Relaxed structures from a DFT study of Os on W's site at the 1/2⟨111⟩ screw dislocation in W (Im-3m)

They can include metastable forms and reference structures, such as a clean host or a free molecule. Learned potentials proposed many of the starting structures, and made any amorphous part.

The defect in the dipole's cell (OsW692), relaxed in PBEsol with the first 510 atoms held:
693
Lattice="27.0911 -24.573 1.3645 27.0911 24.573 -1.3645 0 0 8.1959" pbc="T T T"
W 27.739 21.22 -1.048
W 14.846 12.286 -0.56
W 38.057 12.286 -0.622
W 18.725 10.058 -0.394
W 34.188 10.056 -0.444
W 18.725 14.513 -0.394
W 34.188 14.516 -0.444
W 18.73 5.598 -0.292
W 22.596 7.825 -0.271
W 30.321 7.82 -0.297
W 26.46 10.053 -0.285
W 22.595 12.285 -0.315
W 30.324 12.285 -0.341
W 26.46 14.517 -0.285
W 22.596 16.746 -0.27
W 30.321 16.75 -0.297
W 30.312 3.35 -0.165
W 26.457 5.587 -0.202
W 26.457 18.983 -0.201
W 30.312 21.222 -0.164
W 18.73 1.13 -0.056
W 9.648 3.382 -0.082
W 22.593 3.359 -0.137
W 44.512 5.593 -0.102
W 26.447 1.117 -0.048
W 26.448 23.455 -0.047
W 40.648 3.377 0.072
W 9.663 7.834 0.073
W 34.16 -3.37 0.227
W 14.889 -1.138 0.218
W 38.027 -1.144 0.23
W 40.638 7.83 0.151
W 47.11 -3.366 0.29
W 13.558 5.616 0.33
W 13.552 10.061 0.293
W 4.501 -1.111 0.377
W 43.255 -1.134 0.372
W 50.966 -1.122 0.412
W 36.764 5.599 0.416
W 36.767 10.057 0.356
W 36.767 14.515 0.355
W 14.84 -5.6 0.491
W 8.349 1.134 0.536
W 47.103 1.11 0.531
W 17.436 7.83 0.506
W 32.897 7.823 0.546
W 17.432 12.285 0.46
W 32.9 12.285 0.502
W 32.897 16.749 0.546
W 38.052 -10.062 0.614
W 38.046 -5.617 0.577
W 4.494 3.365 0.618
W 21.306 10.056 0.584
W 29.036 10.053 0.603
W 25.172 12.285 0.616
W 21.306 14.514 0.584
W 29.035 14.518 0.603
W 13.577 1.143 0.677
W 36.715 1.137 0.689
W 17.444 3.369 0.681
W 32.885 3.353 0.693
W 21.307 5.595 0.679
W 29.031 5.586 0.688
W 25.172 7.822 0.658
W 25.172 16.748 0.659
W 21.307 18.976 0.68
W 29.031 18.985 0.689
W 10.966 -7.831 0.756
W 41.941 -7.835 0.835
W 10.956 -3.378 0.835
W 25.167 3.355 0.781
W 43.236 3.365 0.773
W 25.166 21.217 0.783
W 21.302 1.125 0.865
W 29.02 1.113 0.852
W 8.365 5.604 0.854
W 43.219 7.826 0.924
W 7.092 -5.594 1.009
W 41.956 -3.383 0.989
W 17.446 -1.116 1.026
W 32.874 -1.131 0.963
W 45.821 -5.601 1.074
W 39.346 1.143 1.141
W 12.257 3.415 1.137
W 39.347 5.603 1.138
W 12.257 7.837 1.137
W 39.348 10.059 1.138
W 32.874 -18.973 1.198
W 49.684 -3.36 1.23
W 7.067 -1.116 1.246
W 36.739 -3.383 1.285
W 45.821 -1.131 1.311
W 16.141 10.059 1.327
W 35.477 12.286 1.317
W 16.141 14.512 1.328
W 36.754 -7.834 1.438
W 13.556 -3.378 1.437
W 3.211 1.126 1.408
W 49.675 1.114 1.422
W 16.149 5.603 1.419
W 35.477 7.826 1.351
W 35.476 16.746 1.351
W 13.547 -12.287 1.528
W 36.758 -12.287 1.467
W 13.547 -7.831 1.515
W 35.459 3.365 1.501
W 20.017 7.828 1.501
W 23.884 10.054 1.53
W 31.611 10.053 1.461
W 20.015 12.285 1.454
W 27.748 12.285 1.518
W 23.884 14.516 1.531
W 31.611 14.518 1.461
W 20.017 16.743 1.502
W 10.935 1.141 1.594
W 41.98 1.137 1.584
W 7.069 3.37 1.591
W 45.81 3.354 1.582
W 23.882 5.591 1.617
W 31.605 5.588 1.551
W 27.747 7.82 1.56
W 27.747 16.75 1.561
W 23.882 18.98 1.618
W 31.605 18.983 1.552
W 40.643 -10.062 1.658
W 40.648 -5.617 1.696
W 16.163 1.133 1.737
W 31.592 1.111 1.744
W 20.019 3.365 1.655
W 27.739 3.351 1.683
W 27.739 21.22 1.684
W 9.673 -5.6 1.781
W 23.876 1.121 1.778
W 27.728 -23.452 1.859
W 44.527 -7.831 1.871
W 35.441 -1.134 1.903
W 10.956 5.617 1.943
W 41.931 5.599 1.859
W 41.928 10.058 1.919
W 23.865 -21.221 1.955
W 44.535 -3.37 2.048
W 40.669 -1.142 2.046
W 5.793 -3.355 2.058
W 16.145 -3.365 2.138
W 9.624 -1.138 2.056
W 38.057 7.83 2.124
W 38.057 12.286 2.11
W 35.455 -5.603 2.22
W 1.929 -1.114 2.218
W 48.393 -1.127 2.232
W 38.048 3.378 2.202
W 14.85 7.834 2.201
W 14.846 12.286 2.172
W 35.463 -14.513 2.311
W 5.783 1.13 2.329
W 52.247 1.117 2.321
W 18.725 10.058 2.338
W 34.188 10.056 2.288
W 18.725 14.513 2.338
W 34.188 14.516 2.288
W 44.537 1.116 2.394
W 14.865 3.382 2.354
W 48.383 3.351 2.439
W 18.73 5.598 2.44
W 34.182 5.592 2.377
W 30.321 7.82 2.435
W 26.46 10.053 2.447
W 22.595 12.285 2.417
W 30.324 12.285 2.391
W 26.46 14.517 2.447
W 30.321 16.75 2.435
W 39.348 -12.287 2.501
W 12.256 -10.059 2.502
W 39.347 -7.838 2.502
W 12.257 -5.603 2.502
W 39.347 -3.416 2.502
W 12.258 -1.144 2.499
W 26.457 5.587 2.53
W 22.596 7.825 2.461
W 22.596 16.746 2.462
W 26.457 18.983 2.531
W 34.158 1.115 2.613
W 9.648 3.382 2.65
W 22.593 3.359 2.595
W 30.312 3.35 2.567
W 44.512 5.593 2.63
W 30.312 21.222 2.568
W 18.73 1.13 2.676
W 26.447 1.117 2.684
W 26.448 23.455 2.685
W 43.239 -5.604 2.786
W 40.648 3.377 2.804
W 9.663 7.834 2.805
W 26.437 -21.217 2.856
W 8.368 -3.366 2.867
W 40.638 7.83 2.883
W 34.16 -3.37 2.959
W 47.11 -3.366 3.022
W 14.889 -1.138 2.95
W 38.027 -1.144 2.962
W 13.552 10.061 3.025
W 34.168 -16.743 3.132
W 4.501 -1.111 3.109
W 43.255 -1.134 3.104
W 50.966 -1.122 3.144
W 13.558 5.616 3.062
W 36.764 5.599 3.148
W 36.767 10.057 3.088
W 36.767 14.515 3.087
W 14.84 -5.6 3.223
W 17.436 7.83 3.238
W 17.432 12.285 3.192
W 32.9 12.285 3.234
W 38.052 -14.512 3.345
W 38.052 -10.062 3.346
W 38.046 -5.617 3.309
W 8.349 1.134 3.268
W 47.103 1.11 3.263
W 32.897 7.823 3.278
W 21.306 10.056 3.316
W 29.036 10.053 3.335
W 25.172 12.285 3.348
W 21.306 14.514 3.316
W 29.035 14.518 3.335
W 32.897 16.749 3.278
W 13.577 1.143 3.409
W 36.715 1.138 3.421
W 4.494 3.365 3.35
W 17.444 3.369 3.413
W 32.885 3.353 3.425
W 21.307 5.595 3.411
W 29.031 5.586 3.42
W 25.172 7.822 3.39
W 25.172 16.748 3.391
W 21.307 18.976 3.412
W 29.031 18.985 3.421
W 10.966 -7.831 3.488
W 25.167 3.355 3.513
W 43.236 3.365 3.505
W 25.166 21.217 3.515
W 41.941 -7.835 3.567
W 10.956 -3.378 3.567
W 21.302 1.125 3.597
W 29.02 1.113 3.584
W 8.365 5.604 3.586
W 7.092 -5.594 3.741
W 41.956 -3.383 3.721
W 32.874 -1.131 3.695
W 43.219 7.826 3.656
W 29.011 -21.213 3.774
W 45.821 -5.601 3.806
W 17.446 -1.116 3.758
W 32.874 -18.973 3.93
W 39.346 1.143 3.873
W 12.257 3.415 3.869
W 39.347 5.603 3.87
W 12.257 7.837 3.869
W 39.348 10.059 3.87
W 36.739 -3.383 4.017
W 49.684 -3.36 3.962
W 7.067 -1.116 3.978
W 45.821 -1.131 4.042
W 35.477 12.286 4.049
W 3.211 1.126 4.14
W 35.477 7.826 4.083
W 16.141 10.059 4.059
W 16.141 14.512 4.06
W 35.476 16.746 4.083
W 36.758 -12.287 4.199
W 13.547 -7.831 4.247
W 36.754 -7.834 4.17
W 13.556 -3.378 4.169
W 49.675 1.114 4.154
W 35.459 3.365 4.233
W 16.149 5.603 4.151
W 20.017 7.828 4.233
W 31.611 10.053 4.193
W 20.015 12.285 4.186
W 31.611 14.518 4.193
W 20.017 16.743 4.234
W 13.547 -12.287 4.26
W 10.935 1.141 4.326
W 41.98 1.137 4.316
W 7.069 3.37 4.323
W 45.811 3.354 4.314
W 23.882 5.591 4.349
W 31.605 5.588 4.283
W 27.747 7.82 4.292
W 23.884 10.054 4.262
W 27.748 12.285 4.25
W 23.884 14.516 4.263
W 27.747 16.75 4.293
W 31.605 18.983 4.283
W 40.643 -10.062 4.39
W 40.648 -5.617 4.428
W 20.019 3.365 4.387
W 27.739 3.351 4.415
W 23.882 18.98 4.35
W 27.739 21.22 4.416
W 9.673 -5.6 4.513
W 16.163 1.133 4.469
W 23.876 1.121 4.51
W 31.592 1.111 4.475
W 27.728 -23.452 4.591
W 44.527 -7.831 4.603
W 35.441 -1.134 4.635
W 41.931 5.599 4.591
W 23.865 -21.221 4.687
W 10.956 5.617 4.675
W 41.928 10.058 4.651
W 5.793 -3.355 4.79
W 44.535 -3.37 4.78
W 9.624 -1.138 4.788
W 40.669 -1.142 4.778
W 38.057 12.286 4.842
W 16.145 -3.365 4.87
W 38.048 3.378 4.934
W 14.85 7.834 4.933
W 38.057 7.83 4.856
W 14.846 12.286 4.904
W 35.463 -14.513 5.043
W 35.455 -5.603 4.952
W 1.929 -1.114 4.95
W 48.393 -1.127 4.964
W 34.188 10.056 5.02
W 34.188 14.516 5.02
W 5.783 1.13 5.061
W 44.537 1.116 5.126
W 52.247 1.117 5.053
W 14.865 3.382 5.086
W 34.182 5.592 5.109
W 18.725 10.058 5.07
W 22.595 12.285 5.149
W 30.324 12.285 5.123
W 18.725 14.513 5.07
W 39.348 -12.287 5.233
W 12.256 -10.059 5.234
W 39.347 -7.838 5.234
W 12.257 -5.603 5.234
W 39.347 -3.416 5.234
W 12.258 -1.144 5.231
W 48.383 3.351 5.171
W 18.73 5.598 5.172
W 22.596 7.825 5.193
W 30.321 7.82 5.167
W 26.46 10.053 5.179
W 26.46 14.517 5.179
W 22.596 16.746 5.194
W 30.321 16.75 5.167
W 34.158 1.115 5.345
W 22.593 3.359 5.327
W 30.312 3.35 5.299
W 26.457 5.587 5.262
W 26.457 18.983 5.263
W 30.312 21.222 5.3
W 18.73 1.13 5.408
W 26.447 1.117 5.416
W 9.648 3.382 5.382
W 44.512 5.593 5.362
W 26.448 23.455 5.417
W 43.239 -5.604 5.518
W 40.648 3.377 5.536
W 9.663 7.834 5.537
W 26.437 -21.217 5.588
W 8.368 -3.366 5.599
W 40.638 7.83 5.615
W 34.16 -3.37 5.691
W 14.889 -1.138 5.682
W 38.027 -1.144 5.694
W 47.11 -3.366 5.754
W 4.501 -1.111 5.841
W 43.255 -1.134 5.836
W 13.558 5.616 5.794
W 13.552 10.061 5.757
W 36.767 10.057 5.819
W 36.767 14.515 5.819
W 34.168 -16.743 5.864
W 50.966 -1.122 5.876
W 36.764 5.599 5.88
W 17.432 12.285 5.924
W 14.84 -5.6 5.955
W 38.046 -5.617 6.041
W 8.349 1.134 6
W 47.103 1.11 5.995
W 17.436 7.83 5.97
W 32.897 7.823 6.01
W 21.306 10.056 6.048
W 32.9 12.285 5.966
W 21.306 14.514 6.048
W 32.897 16.749 6.01
W 38.052 -14.512 6.077
W 38.052 -10.062 6.078
W 13.577 1.143 6.141
W 4.494 3.365 6.082
W 17.444 3.369 6.145
W 21.307 5.595 6.143
W 25.172 7.822 6.122
W 29.036 10.053 6.067
W 25.172 12.285 6.08
W 29.035 14.518 6.067
W 25.172 16.748 6.123
W 21.307 18.976 6.144
W 10.966 -7.831 6.22
W 36.715 1.138 6.153
W 25.167 3.355 6.245
W 32.885 3.353 6.157
W 43.236 3.365 6.237
W 29.031 5.586 6.152
W 29.031 18.985 6.153
W 25.166 21.217 6.247
W 41.941 -7.835 6.299
W 10.956 -3.378 6.299
W 21.302 1.125 6.329
W 29.02 1.113 6.316
W 8.365 5.604 6.318
W 32.874 -1.131 6.427
W 43.219 7.826 6.388
W 29.011 -21.213 6.506
W 7.092 -5.594 6.473
W 45.821 -5.601 6.538
W 41.956 -3.383 6.453
W 17.446 -1.116 6.49
W 39.346 1.143 6.604
W 12.257 3.415 6.601
W 39.347 5.603 6.602
W 12.257 7.837 6.601
W 39.348 10.059 6.602
W 32.874 -18.973 6.662
W 36.739 -3.383 6.749
W 49.684 -3.36 6.693
W 7.067 -1.116 6.71
W 45.821 -1.131 6.774
W 35.477 7.826 6.815
W 16.141 10.059 6.791
W 35.477 12.286 6.781
W 16.141 14.512 6.792
W 35.476 16.746 6.815
W 36.758 -12.287 6.931
W 36.754 -7.834 6.902
W 13.556 -3.378 6.901
W 3.211 1.126 6.872
W 49.675 1.114 6.886
W 16.149 5.603 6.883
W 31.611 10.053 6.925
W 20.015 12.285 6.918
W 31.611 14.518 6.926
W 13.547 -12.287 6.992
W 13.547 -7.831 6.979
W 41.98 1.137 7.048
W 35.459 3.365 6.965
W 45.81 3.354 7.046
W 31.605 5.588 7.015
W 20.017 7.828 6.965
W 27.747 7.82 7.024
W 23.884 10.054 6.994
W 27.748 12.285 6.982
W 23.884 14.516 6.995
W 20.017 16.743 6.966
W 27.747 16.75 7.025
W 31.605 18.983 7.016
W 40.643 -10.062 7.122
W 10.935 1.141 7.058
W 7.069 3.37 7.055
W 20.019 3.365 7.119
W 27.739 3.351 7.147
W 23.882 5.591 7.081
W 23.882 18.98 7.082
W 9.673 -5.6 7.245
W 40.648 -5.617 7.16
W 16.163 1.133 7.201
W 23.876 1.121 7.242
W 31.592 1.111 7.208
W 27.728 -23.452 7.323
W 44.527 -7.831 7.335
W 41.931 5.599 7.323
W 23.865 -21.221 7.419
W 35.441 -1.134 7.367
W 10.956 5.617 7.407
W 41.928 10.058 7.383
W 5.793 -3.355 7.522
W 44.535 -3.37 7.512
W 9.624 -1.138 7.52
W 40.669 -1.142 7.51
W 16.145 -3.365 7.602
W 38.057 7.83 7.588
W 35.455 -5.603 7.684
W 1.929 -1.114 7.682
W 48.393 -1.127 7.696
W 38.048 3.378 7.666
W 14.85 7.834 7.665
W 35.463 -14.513 7.775
W 5.783 1.13 7.793
W 52.247 1.117 7.785
W 14.865 3.382 7.819
W 34.182 5.592 7.841
W 44.537 1.116 7.858
W 48.383 3.351 7.903
W 39.348 -12.287 7.966
W 12.256 -10.059 7.966
W 39.347 -7.838 7.966
W 12.257 -5.603 7.966
W 39.347 -3.416 7.966
W 12.258 -1.144 7.963
W 34.158 1.115 8.077
W 43.239 -5.604 8.25
W 26.437 -21.217 8.32
W 8.368 -3.366 8.331
W 34.168 -16.743 8.596
W 38.052 -14.512 8.809
W 29.011 -21.213 9.238
W 18.72 -3.355 0.215
W 47.091 5.59 0.723
W 29.011 -3.36 1.043
W 25.157 -1.118 0.955
W 25.147 -18.984 1.108
W 25.147 -5.594 1.107
W 21.292 -3.352 1.072
W 21.283 -16.751 1.205
W 29.009 -16.747 1.177
W 25.144 -14.512 1.191
W 21.285 -12.283 1.248
W 29.005 -12.284 1.223
Os 25.147 -10.055 1.192
W 21.288 -7.824 1.204
W 29.003 -7.829 1.178
W 32.873 -5.599 1.199
W 32.879 -14.514 1.301
W 32.879 -10.059 1.302
W 17.422 -5.593 1.263
W 17.416 -14.516 1.351
W 17.417 -10.057 1.35
W 20.013 -1.113 1.896
W 27.728 -1.122 1.861
W 27.721 -18.98 2.021
W 27.72 -5.595 2.02
W 23.866 -3.354 1.955
W 31.584 -3.366 1.984
W 23.858 -16.75 2.078
W 31.586 -16.743 2.137
W 27.719 -14.515 2.106
W 23.852 -12.292 2.124
W 27.728 -10.056 2.111
W 23.853 -7.815 2.081
W 31.585 -7.829 2.138
W 20 -5.59 2.087
W 19.994 -14.517 2.178
W 31.588 -12.286 2.185
W 19.996 -10.054 2.176
W 16.128 -12.286 2.321
W 35.462 -10.06 2.312
W 16.129 -7.827 2.288
W 22.584 -1.114 2.787
W 30.302 -1.127 2.774
W 18.72 -3.354 2.947
W 26.437 -3.358 2.856
W 22.573 -18.985 2.951
W 30.297 -18.976 2.96
W 26.432 -16.747 2.979
W 22.567 -14.521 3.038
W 26.424 -12.272 3.011
W 22.586 -10.054 3.024
W 26.423 -7.84 2.967
W 22.572 -5.585 2.952
W 30.295 -5.598 2.959
W 18.707 -16.75 3.094
W 30.296 -14.514 3.054
W 18.707 -12.286 3.137
W 30.301 -10.057 3.058
W 18.709 -7.824 3.093
W 34.168 -7.831 3.134
W 34.172 -12.286 3.18
W 14.838 -10.058 3.283
W 47.091 5.59 3.455
W 25.157 -1.119 3.687
W 25.147 -18.983 3.84
W 25.146 -5.592 3.839
W 21.294 -3.354 3.804
W 29.01 -3.361 3.775
W 21.285 -16.748 3.937
W 29.008 -16.746 3.908
W 25.143 -14.514 3.923
W 25.145 -10.055 3.928
W 21.286 -7.823 3.935
W 29.005 -7.828 3.909
W 32.873 -5.6 3.931
W 32.878 -14.514 4.033
W 21.283 -12.285 3.979
W 29.007 -12.284 3.954
W 32.875 -10.059 4.034
W 17.423 -5.593 3.994
W 17.417 -14.516 4.082
W 17.418 -10.056 4.082
W 20.012 -1.112 4.628
W 27.728 -1.123 4.593
W 27.717 -5.599 4.748
W 23.865 -3.353 4.688
W 31.584 -3.367 4.716
W 27.721 -18.979 4.753
W 23.858 -16.75 4.811
W 27.716 -14.51 4.836
W 27.716 -10.056 4.838
W 23.86 -7.826 4.808
W 20 -5.589 4.82
W 31.586 -16.743 4.869
W 19.994 -14.518 4.911
W 23.858 -12.282 4.851
W 31.589 -12.286 4.918
W 20.002 -10.054 4.905
W 31.586 -7.829 4.871
W 35.462 -10.06 5.044
W 16.129 -7.827 5.02
W 16.128 -12.286 5.054
W 22.585 -1.116 5.519
W 30.302 -1.127 5.506
W 26.437 -3.357 5.588
W 22.574 -18.984 5.683
W 30.296 -18.976 5.691
W 26.432 -16.748 5.711
W 26.43 -7.827 5.714
W 22.577 -5.594 5.687
W 30.296 -5.597 5.69
W 18.72 -3.355 5.678
W 18.708 -16.748 5.825
W 22.573 -14.511 5.773
W 30.297 -14.515 5.786
W 26.43 -12.282 5.757
W 22.574 -10.054 5.77
W 30.289 -10.057 5.792
W 18.708 -7.824 5.824
W 18.706 -12.286 5.869
W 34.17 -12.286 5.911
W 34.167 -7.831 5.865
W 14.838 -10.058 6.015
W 47.091 5.59 6.187
W 25.157 -1.119 6.419
W 21.293 -3.353 6.536
W 29.009 -3.363 6.506
W 25.147 -18.983 6.572
W 29.007 -16.744 6.64
W 29.005 -7.827 6.642
W 25.147 -5.592 6.573
W 21.284 -16.75 6.669
W 25.144 -14.514 6.656
W 21.283 -12.284 6.713
W 29.007 -12.285 6.687
W 25.145 -10.054 6.651
W 21.286 -7.823 6.669
W 17.423 -5.593 6.727
W 32.873 -5.599 6.663
W 17.417 -14.516 6.815
W 32.878 -14.514 6.765
W 17.42 -10.057 6.814
W 32.878 -10.059 6.766
W 27.729 -1.122 7.324
W 23.866 -3.354 7.419
W 31.585 -3.366 7.447
W 20.013 -1.112 7.36
W 27.722 -18.98 7.484
W 23.858 -16.749 7.543
W 27.723 -5.589 7.483
W 31.587 -16.744 7.601
W 19.995 -14.517 7.642
W 27.721 -14.52 7.57
W 23.865 -12.27 7.597
W 31.587 -12.286 7.65
W 19.991 -10.054 7.64
W 27.702 -10.056 7.585
W 23.865 -7.836 7.554
W 31.585 -7.829 7.603
W 20.001 -5.59 7.552
W 16.127 -12.286 7.785
W 35.463 -10.06 7.775
W 16.128 -7.827 7.751
W 30.302 -1.127 8.238
W 26.437 -3.357 8.321
W 22.585 -1.115 8.251
W 22.574 -18.985 8.415
W 30.296 -18.975 8.423
W 26.432 -16.748 8.444
W 26.435 -7.816 8.441
W 22.574 -5.589 8.416
W 30.296 -5.597 8.424
W 22.57 -14.516 8.501
W 30.297 -14.514 8.519
W 26.436 -12.293 8.484
W 22.562 -10.053 8.497
W 30.295 -10.057 8.521
W 18.708 -16.749 8.558
W 18.706 -12.286 8.601
W 34.171 -12.286 8.643
W 18.708 -7.823 8.557
W 34.167 -7.83 8.598
W 14.839 -10.058 8.747
